Relaxed surfaces of La3BiO6 (R-3)

Miller indices refer to the conventional cell with roughly a = 10.3 Å, c = 12.0 Å. A slab's termination, or an adsorbate's site, needn't be the most stable one. Unless it was free, the lattice is the bulk crystal's, which may come from another functional.

A (12-35) slab (12 Bi, 36 La and 72 O atoms), relaxed in r2SCAN with the first 48 atoms held:
120
Lattice="7.1352 0 0 0.2319 26.1084 0 0 0 28.7489" pbc="T T F"
O 2.337 4.04 12.016
La 6.339 22.638 12.087
La 3.609 19.963 12.206
O 4.429 17.653 12.372
La 4.76 0.088 12.463
O 6.759 1.516 12.544
O 3.53 10.949 12.535
Bi 6.671 18.251 12.838
O 6.352 8.878 13.132
O 2.678 25.554 13.142
La 1.215 10.306 13.213
O 1.779 18.85 13.305
La 2.599 16.539 13.471
La 7.004 13.865 13.59
O 5.787 4.229 13.735
O 3.638 6.354 13.661
O 0.852 22.444 13.792
Bi 3.104 23.285 13.812
O 5.356 24.126 13.832
O 0.188 16.232 13.889
La 6.107 6.596 14.033
O 2.337 14.106 13.963
La 3.377 3.922 14.153
O 4.197 1.611 14.319
La 4.76 10.155 14.41
O 6.759 11.583 14.491
O 3.53 21.016 14.482
Bi 6.44 2.21 14.785
O 2.446 9.512 15.088
O 6.352 18.945 15.079
La 1.215 20.373 15.16
O 1.547 2.808 15.252
La 2.367 0.497 15.418
La 7.004 23.932 15.537
O 3.638 16.421 15.607
O 0.62 6.402 15.739
O 5.787 14.295 15.682
O 7.092 0.191 15.836
Bi 2.872 7.243 15.759
O 5.124 8.084 15.779
O 2.337 24.173 15.91
La 6.107 16.663 15.98
La 3.377 13.989 16.1
O 4.197 11.678 16.265
O 3.298 4.974 16.429
La 4.76 20.222 16.357
O 6.759 21.65 16.438
Bi 6.44 12.277 16.732
O 3.942 2.188 7.983
O 0.963 18.476 8.193
Bi 3.055 19.252 8.27
La 6.274 2.429 8.352
O 6.014 0.283 8.485
La 3.904 26.014 8.501
O 4.749 23.887 8.807
Bi 6.922 24.183 8.937
O 3.586 17.407 9.031
O 4.699 20.634 9.106
O 6.634 14.905 9.29
La 1.239 16.426 9.35
O 2.098 24.894 9.494
La 6.864 19.915 9.615
La 3.065 22.459 9.647
O 0.927 2.325 9.86
Bi 3.185 3.135 9.889
O 3.943 12.352 9.879
O 0.408 22.319 9.984
O 5.387 3.574 10.089
O 2.256 20.123 10.089
La 6.266 12.735 10.158
La 3.626 10.117 10.416
O 5.985 10.315 10.369
La 4.929 16.145 10.49
O 6.854 17.613 10.582
O 3.497 1.133 10.659
O 4.389 7.84 10.795
Bi 6.546 8.321 10.934
O 6.57 24.899 10.983
La 1.179 0.267 11.238
O 2.602 15.487 11.157
O 1.731 8.851 11.376
La 7.065 3.849 11.718
La 2.625 6.645 11.699
O 0.891 12.437 11.788
Bi 3.039 13.299 11.841
O 3.833 22.445 11.759
O 5.397 14.105 11.852
O 6.014 20.334 11.934
O 0.25 6.177 12.019
O 2.462 19.816 16.996
O 5.98 2.766 17.209
O 1.597 12.834 17.209
La 0.981 4.365 17.286
O 7.212 10.16 17.336
La 2.323 10.495 17.302
O 3.543 0.199 17.44
La 6.871 7.87 17.452
O 5.828 24.363 17.54
O 2.116 8.121 17.675
O 0.603 16.501 17.662
Bi 2.853 17.252 17.682
O 5.109 18.163 17.718
La 5.698 0.531 17.765
La 3.389 23.874 17.886
La 4.474 4.383 18.249
O 4.317 21.71 18.226
O 6.362 5.707 18.291
O 3.324 15.215 18.284
Bi 6.6 22.211 18.674
O 2.406 3.85 18.847
O 6.03 13.152 18.85
O 1.629 22.757 18.808
La 0.987 14.327 19.161
La 2.402 20.439 19.187
O 7.179 20.273 19.253
La 6.835 17.825 19.4
O 2.075 18.228 19.641
La 4.563 14.312 20.083
O 6.413 15.796 20.279
O 2.518 13.591 20.531
